Relaxed point defects in Sr3Bi2Se6 (R-3m)

Each is one defect in a periodic cell, named by the atoms that it adds and removes. Nearby atoms may have rearranged, and its site needn't be the most stable one. Unless it was free, the lattice is the bulk crystal's, which may come from another functional.

Hf in place of one Bi atom (Bi13HfSe42Sr21, charge +1), relaxed in r2SCAN+rVV10:
77
Lattice="-8.5942 -7.4428 0 2.1486 -11.1642 0 -4.2971 -2.4809 20.4763" pbc="T T T"
Se -6.444 -16.116 1.864
Se -4.298 -12.381 1.876
Se 0.012 -12.406 1.863
Se -6.458 -8.694 1.877
Se -2.154 -8.687 1.865
Se -4.294 -4.96 1.861
Se 0.024 -4.968 1.877
Sr -2.148 -13.618 3.645
Sr -6.463 -6.212 3.646
Sr -2.123 -6.209 3.645
Sr -6.403 -13.656 3.698
Sr -8.619 -9.949 3.694
Sr -4.304 -9.883 3.698
Sr 0 -9.921 3.676
Se -6.445 -11.166 5.548
Se -2.163 -11.143 5.541
Se -8.608 -7.467 5.538
Se 0.03 -7.442 5.532
Se -4.137 -14.977 5.587
Se -4.293 -7.263 5.586
Se -2.3 -3.8 5.584
Hf -4.29 -4.966 7.195
Bi -6.458 -16.117 7.421
Bi -8.595 -12.387 7.429
Bi -4.287 -12.429 7.44
Bi 0.025 -12.406 7.419
Bi -6.431 -8.668 7.439
Bi -2.162 -8.697 7.423
Se -2.135 -13.913 8.686
Se -6.218 -6.08 8.685
Se -2.364 -6.073 8.684
Se -8.586 -17.364 8.881
Se -6.468 -13.643 8.882
Se -8.57 -9.899 8.885
Se -4.279 -9.949 8.881
Se -8.622 -14.872 11.579
Se -4.311 -14.882 11.583
Se -6.456 -11.158 11.593
Se -2.154 -11.179 11.58
Se -8.591 -7.424 11.582
Se -4.306 -7.44 11.585
Se -2.155 -3.714 11.583
Bi -4.299 -4.961 13.047
Bi -6.454 -16.116 13.053
Bi -8.602 -12.399 13.056
Bi -4.298 -12.41 13.056
Bi -10.735 -8.682 13.052
Bi -6.442 -8.678 13.058
Bi -2.153 -8.688 13.051
Se -8.592 -17.362 14.962
Se -10.742 -13.644 14.956
Se -6.441 -13.64 14.963
Se -2.143 -13.641 14.957
Se -8.59 -9.92 14.964
Se -4.295 -9.919 14.963
Se -6.443 -6.194 14.957
Sr -8.592 -14.883 16.794
Sr -4.292 -14.883 16.795
Sr -10.74 -11.163 16.793
Sr -6.443 -11.162 16.796
Sr -2.146 -11.162 16.795
Sr -8.591 -7.439 16.794
Sr -4.294 -7.439 16.794
Se -10.741 -16.123 18.65
Se -8.593 -12.402 18.65
Se -4.295 -12.403 18.65
Se -10.74 -8.679 18.65
Se -6.443 -8.681 18.649
Se -6.44 -16.123 18.65
Se -4.293 -4.958 18.651
Sr -10.74 -21.084 20.47
Sr -8.59 -17.357 20.471
Sr -10.739 -13.643 20.473
Sr -6.442 -13.642 20.47
Sr -8.596 -9.923 20.471
Sr -4.295 -9.922 20.471
Sr -6.437 -6.204 20.472

Hf in place of one Bi atom (Bi13HfSe42Sr21, charge -1), relaxed in r2SCAN+rVV10:
77
Lattice="-8.5942 -7.4428 0 2.1486 -11.1642 0 -4.2971 -2.4809 20.4763" pbc="T T T"
Sr -4.291 -14.878 0.005
Sr -6.444 -11.164 0.008
Sr -2.146 -11.168 0.005
Sr -8.591 -7.443 0.005
Sr -4.306 -7.444 0.007
Sr 0 -7.444 0.006
Sr -2.142 -3.73 0.003
Se -6.443 -16.118 1.839
Se 0.017 -12.416 1.84
Se -2.158 -8.698 1.84
Se -4.295 -4.965 1.842
Se -4.301 -12.378 1.858
Se -6.463 -8.704 1.863
Se 0.028 -4.972 1.857
Sr -6.385 -13.664 3.725
Sr -2.145 -13.611 3.66
Sr -8.632 -9.971 3.729
Sr -4.306 -9.871 3.736
Sr 0.003 -9.933 3.697
Sr -6.479 -6.222 3.663
Sr -2.107 -6.231 3.652
Se -4.129 -14.978 5.528
Se -6.443 -11.166 5.524
Se -2.166 -11.132 5.498
Se -8.626 -7.494 5.504
Se 0.046 -7.453 5.49
Se -4.297 -7.239 5.531
Se -2.322 -3.836 5.526
Hf -4.283 -4.974 7.144
Bi -6.46 -16.117 7.381
Bi -8.596 -12.392 7.416
Bi -4.299 -12.431 7.418
Bi 0.022 -12.43 7.397
Bi -6.416 -8.668 7.428
Bi -2.146 -8.696 7.402
Se -2.159 -13.94 8.623
Se -6.215 -6.056 8.616
Se -2.372 -6.064 8.631
Se -8.582 -17.36 8.818
Se -6.474 -13.644 8.835
Se -8.585 -9.903 8.836
Se -4.27 -9.943 8.837
Se -8.623 -14.875 11.589
Se -4.31 -14.887 11.601
Se -6.462 -11.161 11.601
Se -2.16 -11.181 11.59
Se -8.591 -7.425 11.594
Se -4.309 -7.433 11.595
Se -2.164 -3.722 11.595
Bi -10.744 -8.683 13.049
Bi -6.455 -16.117 13.059
Bi -8.604 -12.401 13.059
Bi -4.305 -12.405 13.06
Bi -6.448 -8.678 13.058
Bi -2.156 -8.683 13.051
Bi -4.301 -4.961 13.061
Se -8.594 -17.362 14.989
Se -10.743 -13.652 14.989
Se -6.446 -13.637 14.993
Se -2.139 -13.635 14.987
Se -8.591 -9.915 14.991
Se -4.298 -9.924 14.993
Se -6.451 -6.196 14.989
Sr -8.595 -14.884 16.794
Sr -4.295 -14.88 16.791
Sr -10.742 -11.164 16.789
Sr -6.45 -11.16 16.794
Sr -2.149 -11.159 16.793
Sr -8.597 -7.439 16.796
Sr -4.3 -7.441 16.791
Se -10.744 -16.122 18.658
Se -6.442 -16.122 18.655
Se -8.596 -12.404 18.658
Se -4.298 -12.404 18.657
Se -10.747 -8.681 18.655
Se -6.446 -8.686 18.657
Se -4.294 -4.96 18.655

Hf in place of one Bi atom (Bi13HfSe42Sr21, atomic moments summing to 0.7 μB), relaxed in r2SCAN+rVV10:
77
Lattice="-8.5942 -7.4428 0 2.1486 -11.1642 0 -4.2971 -2.4809 20.4763" pbc="T T T"
Sr -4.289 -14.871 0.008
Sr -6.439 -11.156 0.011
Sr -2.143 -11.159 0.007
Sr -8.587 -7.436 0.006
Sr -4.3 -7.438 0.008
Sr 0.005 -7.436 0.007
Sr -2.137 -3.72 0.007
Se -4.29 -4.956 1.848
Se -6.441 -16.11 1.85
Se -4.295 -12.373 1.866
Se 0.018 -12.403 1.85
Se -6.456 -8.691 1.87
Se -2.152 -8.685 1.852
Se 0.03 -4.963 1.866
Sr -6.388 -13.651 3.718
Sr -2.144 -13.608 3.658
Sr -8.623 -9.951 3.718
Sr -4.301 -9.869 3.724
Sr 0.006 -9.921 3.695
Sr -6.468 -6.207 3.658
Sr -2.109 -6.212 3.653
Se -6.443 -11.154 5.537
Se -2.162 -11.13 5.521
Se -8.61 -7.471 5.521
Se 0.045 -7.44 5.511
Se -2.308 -3.812 5.548
Se -4.131 -14.97 5.553
Se -4.292 -7.235 5.555
Hf -4.288 -4.966 7.165
Bi -6.458 -16.104 7.399
Bi -8.597 -12.382 7.419
Bi -4.289 -12.425 7.43
Bi 0.017 -12.418 7.407
Bi -6.424 -8.659 7.428
Bi -2.15 -8.684 7.416
Se -2.149 -13.921 8.661
Se -6.211 -6.054 8.651
Se -2.368 -6.056 8.658
Se -8.585 -17.354 8.84
Se -6.473 -13.631 8.852
Se -8.575 -9.891 8.851
Se -4.273 -9.939 8.851
Se -8.623 -14.868 11.583
Se -4.31 -14.878 11.59
Se -6.458 -11.154 11.595
Se -2.157 -11.175 11.583
Se -8.591 -7.42 11.586
Se -4.308 -7.432 11.588
Se -2.159 -3.713 11.588
Bi -6.452 -16.114 13.056
Bi -8.601 -12.396 13.058
Bi -4.301 -12.403 13.059
Bi -10.739 -8.68 13.051
Bi -6.444 -8.676 13.058
Bi -2.153 -8.682 13.052
Bi -4.3 -4.958 13.052
Se -8.591 -17.359 14.978
Se -10.741 -13.644 14.975
Se -6.442 -13.635 14.98
Se -2.14 -13.634 14.975
Se -8.589 -9.914 14.98
Se -4.295 -9.918 14.98
Se -6.445 -6.19 14.976
Sr -8.59 -14.88 16.802
Sr -4.291 -14.877 16.802
Sr -10.739 -11.158 16.801
Sr -6.443 -11.158 16.803
Sr -2.145 -11.156 16.803
Sr -8.591 -7.436 16.804
Sr -4.295 -7.438 16.802
Se -10.739 -16.117 18.655
Se -6.438 -16.118 18.654
Se -8.591 -12.398 18.654
Se -4.293 -12.398 18.656
Se -10.74 -8.674 18.654
Se -6.443 -8.679 18.655
Se -4.291 -4.955 18.653

Hf in place of one Bi atom (Bi13HfSe42Sr21, charge +1), relaxed in HSE06:
77
Lattice="-8.5942 -7.4428 0 2.1486 -11.1642 0 -4.2971 -2.4809 20.4763" pbc="T T T"
Se -6.443 -16.117 1.87
Se -4.297 -12.383 1.883
Se 0.009 -12.408 1.869
Se -6.459 -8.693 1.885
Se -2.156 -8.684 1.87
Se -4.295 -4.96 1.863
Se 0.02 -4.969 1.882
Sr -6.405 -13.656 3.703
Sr -2.149 -13.623 3.653
Sr -8.62 -9.95 3.698
Sr -4.306 -9.886 3.704
Sr -0.003 -9.921 3.681
Sr -6.461 -6.21 3.652
Sr -2.128 -6.206 3.656
Se -2.165 -11.144 5.549
Se -8.611 -7.468 5.544
Se 0.031 -7.444 5.541
Se -4.135 -14.981 5.596
Se -6.447 -11.168 5.554
Se -4.298 -7.261 5.594
Se -2.302 -3.799 5.591
Hf -4.285 -4.965 7.167
Bi -6.452 -16.115 7.396
Bi -8.599 -12.385 7.398
Bi -4.283 -12.432 7.41
Bi 0.03 -12.413 7.392
Bi -6.429 -8.667 7.41
Bi -2.169 -8.695 7.396
Se -2.129 -13.912 8.637
Se -6.212 -6.088 8.633
Se -2.357 -6.076 8.634
Se -8.582 -17.367 8.818
Se -6.467 -13.639 8.826
Se -4.274 -9.957 8.83
Se -8.559 -9.9 8.835
Se -8.619 -14.874 11.643
Se -4.318 -14.875 11.643
Se -6.461 -11.155 11.641
Se -2.163 -11.167 11.641
Se -8.602 -7.428 11.644
Se -4.313 -7.44 11.642
Se -2.157 -3.71 11.643
Bi -6.449 -16.12 13.082
Bi -8.601 -12.399 13.083
Bi -4.3 -12.408 13.084
Bi -10.743 -8.682 13.08
Bi -6.444 -8.679 13.084
Bi -2.154 -8.683 13.079
Bi -4.301 -4.961 13.073
Se -8.59 -17.36 14.954
Se -10.742 -13.643 14.952
Se -6.44 -13.639 14.958
Se -2.141 -13.64 14.953
Se -8.591 -9.918 14.957
Se -4.292 -9.918 14.956
Se -6.442 -6.192 14.952
Sr -8.589 -14.884 16.784
Sr -4.291 -14.881 16.785
Sr -10.737 -11.162 16.785
Sr -6.441 -11.161 16.785
Sr -2.143 -11.16 16.784
Sr -8.59 -7.438 16.785
Sr -4.296 -7.441 16.785
Se -10.74 -16.121 18.642
Se -6.439 -16.122 18.643
Se -8.591 -12.403 18.643
Se -4.292 -12.401 18.645
Se -10.741 -8.679 18.642
Se -6.444 -8.683 18.645
Se -4.292 -4.959 18.642
Sr -8.589 -17.357 20.467
Sr -10.739 -13.642 20.473
Sr -6.443 -13.642 20.468
Sr -12.887 -9.922 20.468
Sr -8.6 -9.923 20.468
Sr -4.293 -9.921 20.468
Sr -6.438 -6.204 20.467

Hf in place of one Bi atom (Bi13HfSe42Sr21, atomic moments summing to 0.6 μB), relaxed in HSE06:
77
Lattice="-8.5942 -7.4428 0 2.1486 -11.1642 0 -4.2971 -2.4809 20.4763" pbc="T T T"
Sr -4.29 -14.87 0.008
Sr -6.439 -11.157 0.013
Sr -2.142 -11.156 0.007
Sr -8.589 -7.437 0.008
Sr -4.299 -7.439 0.01
Sr 0.005 -7.437 0.008
Sr -2.137 -3.72 0.008
Se -6.44 -16.112 1.86
Se -4.292 -12.374 1.876
Se 0.014 -12.405 1.86
Se -6.457 -8.691 1.879
Se -2.152 -8.685 1.864
Se -4.291 -4.957 1.852
Se 0.028 -4.965 1.876
Sr -6.388 -13.653 3.734
Sr -2.143 -13.614 3.678
Sr -8.624 -9.951 3.734
Sr -4.303 -9.871 3.74
Sr 0.005 -9.923 3.714
Sr -6.466 -6.207 3.677
Sr -2.115 -6.211 3.672
Se -6.444 -11.157 5.542
Se -2.165 -11.13 5.528
Se -8.613 -7.475 5.53
Se 0.047 -7.441 5.519
Se -4.13 -14.972 5.567
Se -4.294 -7.24 5.564
Se -2.307 -3.813 5.56
Hf -4.285 -4.967 7.135
Bi -6.457 -16.104 7.367
Bi -8.596 -12.382 7.386
Bi -4.29 -12.423 7.394
Bi 0.021 -12.42 7.373
Bi -6.42 -8.658 7.395
Bi -2.152 -8.685 7.382
Se -2.147 -13.918 8.6
Se -6.214 -6.061 8.592
Se -2.356 -6.06 8.599
Se -8.581 -17.355 8.769
Se -6.47 -13.631 8.786
Se -8.568 -9.892 8.786
Se -4.269 -9.943 8.787
Se -2.164 -11.164 11.649
Se -8.602 -7.422 11.649
Se -8.619 -14.869 11.652
Se -4.318 -14.873 11.653
Se -6.463 -11.15 11.651
Se -4.313 -7.433 11.652
Se -2.161 -3.708 11.651
Bi -6.448 -16.118 13.086
Bi -8.601 -12.396 13.087
Bi -4.302 -12.402 13.087
Bi -10.745 -8.679 13.081
Bi -6.448 -8.674 13.087
Bi -2.152 -8.676 13.081
Bi -4.302 -4.957 13.078
Se -8.591 -17.356 14.966
Se -10.742 -13.643 14.963
Se -6.441 -13.635 14.97
Se -2.138 -13.633 14.964
Se -8.59 -9.913 14.969
Se -4.293 -9.915 14.969
Se -6.444 -6.187 14.965
Sr -8.589 -14.879 16.79
Sr -4.289 -14.876 16.79
Sr -10.736 -11.16 16.789
Sr -6.441 -11.157 16.792
Sr -2.143 -11.155 16.79
Sr -8.59 -7.435 16.79
Sr -4.296 -7.436 16.79
Se -10.74 -16.117 18.644
Se -6.437 -16.118 18.645
Se -8.59 -12.399 18.645
Se -4.29 -12.397 18.645
Se -10.739 -8.676 18.645
Se -6.443 -8.678 18.646
Se -4.29 -4.954 18.643

As in place of one Se atom (AsBi14Se41Sr21, charge +1), relaxed in r2SCAN+rVV10:
77
Lattice="-8.5942 -7.4428 0 2.1486 -11.1642 0 -4.2971 -2.4809 20.4763" pbc="T T T"
Sr -6.463 -11.146 0.001
Sr -0.009 -7.435 0.001
Se -4.302 -12.4 1.815
Se -2.174 -8.706 1.842
Se -6.45 -16.118 1.886
Se 0.023 -12.373 1.86
Se -6.495 -8.648 1.922
Se -4.32 -4.976 1.853
Se -0.021 -4.934 1.861
Sr -2.121 -13.623 3.598
Sr -2.16 -6.264 3.641
Sr -6.441 -13.591 3.666
Sr -4.334 -9.957 3.665
Sr -8.639 -9.933 3.708
Sr -0.042 -9.881 3.684
Sr -6.45 -6.145 3.703
Se -4.189 -14.79 5.459
Se -2.181 -11.205 5.472
Se 0.06 -7.384 5.481
Se -2.173 -3.861 5.453
Se -6.493 -11.095 5.565
Se -4.347 -7.513 5.56
As -6.731 -18.429 6.042
Bi -2.223 -8.701 7.264
Bi -6.04 -15.766 7.382
Bi -8.538 -12.489 7.43
Bi -2.284 -1.749 7.389
Bi -4.246 -12.249 7.464
Bi -6.681 -8.619 7.495
Bi -4.264 -5.066 7.506
Se -8.045 -17.686 8.007
Se -4.15 -9.877 8.89
Se -2.119 -6.297 8.883
Se -2.278 -13.807 8.988
Se -6.373 -13.444 8.991
Se -8.683 -10.042 8.951
Se -6.398 -6.135 8.974
Se -8.601 -14.916 11.569
Se -4.325 -14.873 11.625
Se -2.122 -11.159 11.582
Se -6.451 -11.128 11.606
Se -8.624 -7.426 11.582
Se -4.314 -7.438 11.603
Se -2.171 -3.731 11.607
Bi -8.597 -12.405 13.049
Bi -6.46 -16.132 13.069
Bi -4.292 -12.391 13.065
Bi -10.746 -8.684 13.066
Bi -6.458 -8.663 13.071
Bi -2.147 -8.688 13.057
Bi -4.307 -4.967 13.072
Se -8.601 -17.366 14.968
Se -10.742 -13.64 14.959
Se -6.443 -13.63 14.959
Se -2.154 -13.634 14.964
Se -8.593 -9.94 14.96
Se -4.304 -9.909 14.965
Se -6.446 -6.194 14.975
Sr -8.6 -14.881 16.794
Sr -4.3 -14.877 16.795
Sr -10.751 -11.161 16.791
Sr -6.449 -11.159 16.801
Sr -2.155 -11.157 16.798
Sr -8.596 -7.446 16.791
Sr -4.3 -7.435 16.801
Se -6.451 -16.126 18.639
Se -8.609 -12.399 18.645
Se -4.299 -12.394 18.644
Se -10.746 -8.681 18.641
Se -4.304 -4.948 18.648
Se -10.755 -16.116 18.651
Se -6.456 -8.68 18.652
Sr -8.608 -17.365 20.461
Sr -6.448 -13.641 20.45
Sr -2.152 -13.624 20.473
Sr -8.613 -9.927 20.472
Sr -6.454 -6.195 20.467

As in place of one Se atom (AsBi14Se41Sr21, charge +3), relaxed in r2SCAN+rVV10:
77
Lattice="-8.5942 -7.4428 0 2.1486 -11.1642 0 -4.2971 -2.4809 20.4763" pbc="T T T"
Sr -4.303 -14.889 0.002
Sr -6.457 -11.165 0.001
Sr 2.142 -11.165 0.001
Sr -4.297 -7.45 0.002
Sr -2.161 -3.728 -0.002
Se -6.452 -16.137 1.88
Se -4.313 -12.41 1.867
Se -0.012 -12.421 1.877
Se -6.448 -8.686 1.883
Se -2.148 -8.697 1.872
Se -4.303 -4.97 1.89
Se -0.012 -4.966 1.875
Sr -6.46 -13.654 3.674
Sr -2.181 -13.628 3.676
Sr -8.596 -9.925 3.664
Sr -4.292 -9.94 3.681
Sr -0.01 -9.947 3.683
Sr -6.453 -6.208 3.679
Sr -2.144 -6.226 3.662
Se -4.304 -14.899 5.598
Se -6.454 -11.176 5.568
Se -2.148 -11.142 5.615
Se -8.596 -7.456 5.558
Se -4.256 -7.461 5.636
Se -0.008 -7.483 5.601
Se -2.234 -3.754 5.615
Bi -6.411 -16.005 7.321
Bi -4.252 -12.338 7.443
Bi -2.397 -8.549 7.373
Bi -8.523 -12.483 7.468
Bi 0.099 -12.381 7.485
Bi -6.566 -8.803 7.461
Bi -4.101 -4.719 7.46
Se -6.413 -13.651 8.912
Se -4.348 -9.899 8.925
Se -2.154 -6.147 8.92
Se -2.066 -13.561 8.952
Se -8.598 -10.009 8.953
Se -6.692 -6.325 9.072
Se -8.272 -17.472 9.154
As -8.529 -6.92 10.555
Se -8.631 -14.796 11.5
Se -4.267 -14.82 11.483
Se -6.44 -11.172 11.585
Se -2.196 -11.207 11.599
Se -4.267 -7.509 11.582
Se -2.207 -3.756 11.601
Bi -6.439 -16.042 12.702
Bi -4.399 -12.464 13.004
Bi -2.004 -8.704 13.047
Bi -4.304 -5.114 13.037
Bi -8.605 -12.358 13.102
Bi -11.008 -8.848 13.139
Bi -6.214 -8.795 13.195
Se -8.622 -17.388 14.884
Se -10.755 -13.648 14.907
Se -6.447 -13.624 14.911
Se -2.091 -13.626 14.909
Se -8.59 -9.928 14.917
Se -4.338 -9.877 14.903
Se -6.442 -6.225 14.874
Sr -8.593 -14.906 16.769
Sr -4.327 -14.906 16.785
Sr -10.709 -11.182 16.828
Sr -6.473 -11.18 16.82
Sr -2.13 -11.145 16.831
Sr -8.602 -7.44 16.759
Sr -4.315 -7.405 16.819
Se -10.753 -16.118 18.624
Se -6.452 -16.136 18.61
Se -8.597 -12.43 18.64
Se -4.293 -12.415 18.607
Se -10.74 -8.682 18.623
Se -6.459 -8.68 18.617
Se -4.31 -4.942 18.624
Sr -6.448 -13.657 20.472
Sr -4.306 -9.93 20.468

As in place of one Se atom (AsBi14Se41Sr21, charge +2, atomic moments summing to 0.6 μB), relaxed in r2SCAN+rVV10:
77
Lattice="-8.5942 -7.4428 0 2.1486 -11.1642 0 -4.2971 -2.4809 20.4763" pbc="T T T"
Se -4.281 -12.398 1.85
Se -4.311 -4.956 1.845
Se -6.455 -16.112 1.855
Se 0.007 -12.399 1.864
Se -6.449 -8.685 1.86
Se -2.151 -8.68 1.871
Se -0.008 -4.957 1.86
Sr -6.425 -13.602 3.663
Sr -2.142 -13.642 3.682
Sr -8.593 -9.914 3.702
Sr -4.313 -9.919 3.69
Sr 0.006 -9.915 3.665
Sr -6.463 -6.188 3.671
Sr -2.18 -6.17 3.664
Se -4.3 -14.866 5.562
Se -6.465 -11.152 5.586
Se -2.127 -11.145 5.564
Se -8.6 -7.412 5.566
Se -4.328 -7.426 5.573
Se -0.002 -7.329 5.59
Se -2.147 -3.715 5.582
Bi -8.588 -12.639 7.361
Bi -4.348 -12.386 7.424
Bi -4.233 -4.847 7.417
Bi -6.368 -16.148 7.458
Bi -0.089 -12.254 7.471
Bi -2.234 -8.689 7.492
Bi -6.368 -8.523 7.464
Se -8.605 -17.303 8.941
Se -6.436 -13.68 8.905
Se -2.159 -13.592 8.912
Se -4.3 -9.895 8.941
Se -2.143 -6.225 8.903
Se -6.399 -6.131 8.953
Se -8.582 -9.453 9.238
As -8.614 -7.977 11.096
Se -6.398 -11.238 11.536
Se -2.16 -11.182 11.508
Se -4.266 -7.47 11.532
Se -2.227 -3.796 11.521
Se -8.598 -14.847 11.57
Se -4.307 -14.845 11.57
Bi -10.821 -8.802 12.902
Bi -6.362 -8.781 12.885
Bi -8.667 -12.351 13.015
Bi -4.211 -12.378 13.012
Bi -6.449 -15.87 13.116
Bi -2.096 -8.691 13.054
Bi -4.366 -5.036 13.065
Se -8.58 -17.379 14.867
Se -10.731 -13.668 14.898
Se -6.449 -13.745 14.881
Se -2.125 -13.679 14.904
Se -8.576 -9.971 14.888
Se -4.294 -9.943 14.905
Se -6.468 -6.211 14.88
Sr -8.599 -7.472 16.743
Sr -8.615 -14.939 16.799
Sr -4.267 -14.931 16.796
Sr -10.72 -11.184 16.777
Sr -6.444 -11.173 16.786
Sr -2.131 -11.184 16.766
Sr -4.309 -7.455 16.767
Se -10.761 -16.145 18.611
Se -6.439 -16.148 18.602
Se -8.582 -12.429 18.607
Se -4.293 -12.421 18.597
Se -10.737 -8.696 18.606
Se -6.453 -8.7 18.598
Se -4.281 -4.98 18.617
Sr -8.598 -17.37 20.456
Sr -10.74 -13.656 20.47
Sr -6.437 -13.654 20.462
Sr -12.886 -9.928 20.464
Sr -8.598 -9.934 20.467
Sr -4.306 -9.928 20.465
Sr -6.445 -6.21 20.463

As in place of one Se atom (AsBi32Se95Sr48, charge -1), relaxed in r2SCAN+rVV10:
176
Lattice="-17.1884 0 0 -8.5942 -14.8856 0 -8.5942 4.9619 20.4763" pbc="T T T"
Sr -19.338 -11.163 -0.002
Sr -15.039 -11.164 -0.001
Sr -17.189 -7.441 -0.001
Se -21.488 -12.405 1.839
Se -17.189 -12.408 1.844
Se -12.889 -12.405 1.84
Se -8.595 -12.406 1.842
Se -19.341 -8.68 1.844
Se -15.036 -8.68 1.844
Se -10.743 -8.682 1.84
Se -6.447 -8.682 1.841
Se -17.188 -4.958 1.839
Se -12.891 -4.96 1.84
Se -8.595 -4.961 1.839
Se -4.298 -4.961 1.84
Se -15.043 -1.238 1.842
Se -10.743 -1.239 1.84
Se -6.446 -1.241 1.84
Se -2.147 -1.238 1.842
Sr -23.631 -13.642 3.679
Sr -19.339 -13.645 3.68
Sr -15.037 -13.646 3.68
Sr -10.745 -13.643 3.68
Sr -21.487 -9.924 3.68
Sr -17.187 -9.923 3.675
Sr -12.889 -9.924 3.68
Sr -8.594 -9.922 3.679
Sr -19.336 -6.199 3.68
Sr -15.04 -6.199 3.68
Sr -10.742 -6.201 3.68
Sr -6.446 -6.201 3.68
Sr -17.188 -2.483 3.679
Sr -12.891 -2.48 3.679
Sr -8.594 -2.481 3.68
Sr -4.297 -2.48 3.679
Se -23.634 -11.161 5.509
Se -19.333 -11.16 5.504
Se -15.041 -11.161 5.504
Se -10.74 -11.161 5.51
Se -21.486 -7.439 5.509
Se -17.187 -7.443 5.503
Se -12.888 -7.439 5.51
Se -8.593 -7.44 5.511
Se -19.336 -3.718 5.509
Se -15.037 -3.717 5.51
Se -10.742 -3.718 5.511
Se -6.444 -3.719 5.511
Se -17.187 0.003 5.507
Se -12.89 0.001 5.51
Se -8.593 0.001 5.509
Se -4.295 0.001 5.51
Bi -25.784 -12.402 7.419
Bi -21.483 -12.402 7.416
Bi -17.19 -12.402 7.415
Bi -12.896 -12.402 7.417
Bi -23.633 -8.684 7.42
Bi -19.336 -8.685 7.415
Bi -15.043 -8.684 7.416
Bi -10.747 -8.684 7.42
Bi -21.484 -4.963 7.42
Bi -17.189 -4.966 7.417
Bi -12.895 -4.963 7.42
Bi -8.596 -4.961 7.421
Bi -19.34 -1.242 7.418
Bi -15.039 -1.241 7.419
Bi -10.744 -1.237 7.42
Bi -6.447 -1.237 7.42
Se -25.781 -9.924 8.884
Se -21.48 -9.921 8.881
Se -17.186 -9.923 8.882
Se -12.894 -9.922 8.882
Se -23.631 -6.203 8.883
Se -19.335 -6.206 8.882
Se -15.039 -6.206 8.882
Se -10.743 -6.203 8.884
Se -21.483 -2.48 8.884
Se -17.187 -2.485 8.882
Se -12.891 -2.48 8.884
Se -8.593 -2.478 8.884
Se -19.34 1.243 8.88
Se -15.034 1.243 8.882
Se -10.738 1.244 8.882
Se -6.447 1.243 8.882
As -17.188 0.004 11.384
Se -27.945 -11.175 11.575
Se -23.627 -11.173 11.576
Se -19.34 -11.161 11.594
Se -15.044 -11.162 11.592
Se -25.785 -7.446 11.595
Se -21.487 -7.44 11.613
Se -17.191 -7.44 11.593
Se -12.896 -7.441 11.612
Se -23.631 -3.716 11.595
Se -19.323 -3.72 11.576
Se -15.059 -3.72 11.575
Se -10.752 -3.716 11.595
Se -21.484 0.018 11.576
Se -12.902 0.018 11.577
Se -8.598 0.004 11.613
Bi -19.224 -1.171 12.947
Bi -15.151 -1.171 12.95
Bi -17.19 2.356 12.948
Bi -17.188 -4.94 13.046
Bi -21.472 2.476 13.046
Bi -12.908 2.476 13.047
Bi -27.911 -8.703 13.071
Bi -23.655 -8.704 13.071
Bi -19.34 -8.677 13.054
Bi -15.036 -8.678 13.054
Bi -25.783 -4.958 13.064
Bi -21.474 -4.928 13.071
Bi -12.903 -4.928 13.071
Bi -23.604 -1.243 13.07
Bi -10.776 -1.243 13.072
Bi -8.595 2.479 13.054
Se -30.08 -9.92 14.967
Se -25.785 -9.857 14.988
Se -21.49 -9.921 14.967
Se -17.191 -9.924 14.978
Se -27.929 -6.2 14.96
Se -23.641 -6.2 14.961
Se -19.344 -6.202 14.967
Se -15.038 -6.202 14.967
Se -25.787 -2.486 14.961
Se -21.547 -2.514 14.987
Se -17.192 -2.483 14.962
Se -12.837 -2.514 14.988
Se -23.639 1.237 14.967
Se -19.342 1.242 14.961
Se -15.039 1.242 14.963
Se -10.743 1.237 14.967
Sr -30.074 -7.437 16.785
Sr -25.784 -7.426 16.797
Sr -21.493 -7.438 16.785
Sr -17.19 -7.437 16.785
Sr -27.919 -3.728 16.798
Sr -23.649 -3.727 16.797
Sr -19.353 -3.711 16.769
Sr -15.027 -3.712 16.769
Sr -25.784 -0.006 16.785
Sr -21.487 -0.015 16.768
Sr -17.19 0.002 16.774
Sr -12.892 -0.015 16.769
Sr -23.632 3.721 16.785
Sr -19.324 3.732 16.768
Sr -15.055 3.731 16.768
Sr -10.748 3.721 16.785
Se -32.227 -8.68 18.634
Se -27.936 -8.681 18.643
Se -23.631 -8.681 18.642
Se -19.339 -8.681 18.635
Se -30.082 -4.964 18.643
Se -21.485 -4.964 18.642
Se -17.19 -4.953 18.626
Se -27.929 -1.236 18.643
Se -23.637 -1.236 18.643
Se -19.338 -1.239 18.632
Se -15.04 -1.239 18.632
Se -25.783 2.48 18.634
Se -21.479 2.479 18.625
Se -17.189 2.483 18.632
Se -12.898 2.479 18.626
Se -25.783 -4.961 18.66
Sr -25.783 -9.922 20.468
Sr -17.189 -9.922 20.467
Sr -19.333 -6.199 20.467
Sr -15.046 -6.199 20.467
Sr -21.487 -2.48 20.468
Sr -17.189 -2.48 20.465
Sr -12.892 -2.48 20.468
Sr -23.63 1.246 20.467
Sr -19.338 1.243 20.465
Sr -15.04 1.242 20.465
Sr -10.748 1.245 20.467
Sr -21.488 4.957 20.467
Sr -12.892 4.958 20.467
